Relaxed structures: monolayer WSSe (Se side down) on Al(110)

The learned potential PET-MAD placed the sheet on the contact. DFT then relaxed the sheet and the contact's outer planes.

The sheet on a slab of the contact (Al24S5Se5W5), relaxed in r2SCAN+rVV10:
39
Lattice="0 5.5997 0 -8.0825 -2.7999 0 0 0 26.8558" pbc="T T F"
Al -6.062 -1.4 7.063
Al -6.062 1.4 7.063
Al -2.021 1.4 7.063
Al -2.021 4.2 7.063
Al -4.041 0 8.297
Al 0 0 8.297
Al -4.041 2.8 8.297
Al 0 2.8 8.297
Al -6.062 -1.4 9.8
Al -6.062 1.4 9.8
Al -2.021 1.4 9.8
Al -2.021 4.2 9.8
Al -4.041 0 11.106
Al 0 0 11.106
Al -4.041 2.8 11.106
Al 0 2.8 11.106
Al -6.061 -1.389 12.631
Al -6.063 1.403 12.645
Al -2.025 1.41 12.634
Al -2.018 4.204 12.642
Al -0.003 0.01 13.843
Al -4.051 0.009 13.856
Al -4.034 2.811 13.852
Al 0.001 2.811 13.862
Se -8.033 0.078 16.645
Se -4.791 0.077 16.633
Se -1.561 0.082 16.613
Se -6.419 2.882 16.613
Se -3.191 2.877 16.63
W -8.031 -1.797 18.337
W -6.409 1.03 18.34
W -3.173 1.013 18.34
W -4.807 3.812 18.339
W -1.573 3.83 18.339
S -8.032 0.086 19.858
S -4.797 0.085 19.866
S -1.564 0.083 19.876
S -6.416 2.883 19.877
S -3.184 2.884 19.866

The sheet on a slab of the contact (Al28S5Se5W5), relaxed in r2SCAN+rVV10:
43
Lattice="0 5.5997 0 -8.0825 -2.7999 0 0 0 28.2947" pbc="T T F"
Al -4.041 0 6.955
Al 0 0 6.955
Al -4.041 2.8 6.955
Al 0 2.8 6.955
Al -6.062 -1.4 8.257
Al -6.062 1.4 8.257
Al -2.021 1.4 8.257
Al -2.021 4.2 8.257
Al -4.041 0 9.726
Al 0 0 9.726
Al -4.041 2.8 9.726
Al 0 2.8 9.726
Al -6.062 -1.4 11.138
Al -6.062 1.4 11.138
Al -2.021 1.4 11.138
Al -2.021 4.2 11.138
Al -4.041 0 12.549
Al 0 0 12.549
Al -4.041 2.8 12.549
Al 0 2.8 12.549
Al -6.064 -1.395 14.049
Al -2.021 1.405 14.049
Al -6.064 1.401 14.059
Al -2.019 4.201 14.06
Al -4.054 0.007 15.324
Al -0.001 0.01 15.321
Al -4.03 2.806 15.322
Al 0 2.803 15.332
Se -8.023 0.084 18.142
Se -4.78 0.083 18.136
Se -1.55 0.088 18.121
Se -6.409 2.889 18.119
Se -3.181 2.884 18.134
W -8.021 -1.782 19.841
W -6.402 1.028 19.84
W -3.168 1.022 19.844
W -4.791 3.82 19.844
W -1.559 3.827 19.842
S -8.021 0.093 21.365
S -4.787 0.091 21.37
S -1.554 0.088 21.374
S -6.406 2.887 21.374
S -3.172 2.891 21.372
